Relaxed structures: Fm-3m Th(110) on Pna21 MgSiN2(010)

3 cells of Th(110) on 2 of MgSiN2(010), with [001] along [001]; the film is strained by −1.0% and −1.2% in the plane and +1.2% along its normal. The learned potential PET-MAD placed the film on the substrate, for up to three pairs of terminations. DFT then relaxed up to 6 Å on each side of the interface, with the rest of the substrate held and the rest of the film rigid, and the same atoms of each slab alone.

The strained slab of Fm-3m Th(110) alone (Th21), relaxed in r2SCAN+rVV10:
21
Lattice="4.9739 0 0 0 10.5218 0 0 0 24" pbc="T T F"
Th 0.068 2.169 6.758
Th 0.069 5.676 6.758
Th 0.068 9.183 6.758
Th 2.555 0.399 8.373
Th 2.555 3.907 8.374
Th 2.555 7.414 8.373
Th 0.068 2.109 10.236
Th 0.068 5.617 10.235
Th 0.068 9.123 10.236
Th 2.555 0.372 12.028
Th 2.555 3.879 12.028
Th 2.555 7.387 12.028
Th 0.067 2.141 13.701
Th 0.067 5.649 13.701
Th 0.067 9.156 13.701
Th 2.556 0.4 15.443
Th 2.556 3.907 15.443
Th 2.556 7.414 15.443
Th 0.07 2.161 17.068
Th 0.07 5.668 17.068
Th 0.07 9.175 17.068

The interface (Mg24N48Si24Th21), relaxed in r2SCAN+rVV10:
117
Lattice="4.9739 0 0 0 10.5218 0 0 0 44.8" pbc="T T F"
N 2.893 2.103 7.092
N 2.893 7.364 7.092
Mg 4.916 2.171 7.249
Mg 4.916 7.432 7.249
N 0.722 0.272 7.488
N 0.722 5.533 7.488
Si 2.347 0.647 7.585
Si 2.347 5.908 7.585
N 3.202 4.99 8.716
N 3.202 10.251 8.716
Mg 2.475 3.116 8.826
Mg 2.475 8.377 8.826
Si 4.932 4.886 8.888
Si 4.932 10.147 8.888
N 0.377 3.203 9.069
N 0.377 8.464 9.069
N 0.383 0.575 10.308
N 0.383 5.836 10.308
Si 4.906 2.266 10.486
Si 4.906 7.527 10.486
Mg 2.491 0.452 10.55
Mg 2.491 5.713 10.55
N 3.179 2.385 10.679
N 3.179 7.646 10.679
N 0.697 2.888 11.913
N 0.697 8.149 11.913
Si 2.422 3 12.108
Mg 4.971 4.82 12.091
Si 2.422 8.261 12.108
Mg 4.971 10.081 12.091
N 2.87 4.688 12.301
N 2.87 9.949 12.301
N 2.87 2.057 13.521
N 2.87 7.318 13.521
Si 2.422 0.37 13.713
Mg 4.971 2.189 13.73
Si 2.422 5.631 13.713
Mg 4.971 7.45 13.73
N 0.694 0.257 13.906
N 0.694 5.518 13.906
N 3.18 5.004 15.138
N 3.18 10.265 15.138
Mg 2.485 3.072 15.314
Si 4.909 4.891 15.331
Mg 2.485 8.333 15.314
Si 4.909 10.152 15.331
N 0.383 3.204 15.523
N 0.383 8.464 15.523
N 0.383 0.573 16.743
N 0.383 5.834 16.743
Si 4.909 2.261 16.936
Si 4.909 7.522 16.936
Mg 2.485 0.441 16.953
Mg 2.485 5.702 16.953
N 3.18 2.373 17.128
N 3.18 7.634 17.128
N 0.694 2.888 18.361
N 0.694 8.148 18.361
Mg 4.971 4.82 18.536
Mg 4.971 10.081 18.536
Si 2.422 3 18.553
Si 2.422 8.261 18.553
N 2.87 4.688 18.746
N 2.87 9.949 18.746
N 2.87 2.057 19.966
N 2.87 7.318 19.966
Si 2.423 0.373 20.166
Mg 4.97 2.187 20.174
Si 2.423 5.629 20.166
Mg 4.967 7.44 20.168
N 0.695 0.26 20.364
N 0.694 5.512 20.36
N 3.18 5.011 21.596
N 3.181 10.28 21.598
Mg 2.477 8.353 21.719
Mg 2.488 3.075 21.756
Si 4.911 4.884 21.788
Si 4.911 10.149 21.791
N 0.385 8.459 21.937
N 0.383 3.193 21.959
N 0.38 0.545 23.23
N 0.381 5.836 23.204
Mg 2.484 0.451 23.433
Si 4.935 2.25 23.39
Mg 2.489 5.738 23.419
Si 4.928 7.533 23.365
N 3.197 7.668 23.526
N 3.207 2.355 23.561
N 0.708 8.208 24.743
N 0.73 2.921 24.761
Si 2.426 3.069 24.928
Si 2.389 8.362 24.86
Mg 0.037 4.845 25.032
Mg 0.017 10.072 25.122
N 2.871 4.749 25.195
N 2.822 10.011 25.338
Th 2.617 0.987 27.131
Th 2.707 4.646 27.444
Th 2.702 8.098 27.673
Th 0.181 2.83 29.181
Th 0.196 6.335 29.231
Th 0.197 9.89 29.223
Th 2.685 1.136 30.898
Th 2.68 4.609 30.922
Th 2.676 8.113 30.967
Th 0.195 2.852 32.744
Th 0.195 6.359 32.744
Th 0.195 9.867 32.744
Th 2.68 1.114 34.417
Th 2.68 4.621 34.417
Th 2.68 8.129 34.417
Th 0.196 2.879 36.159
Th 0.196 6.387 36.159
Th 0.196 9.894 36.159
Th 2.683 1.133 37.784
Th 2.683 4.64 37.784
Th 2.683 8.148 37.784
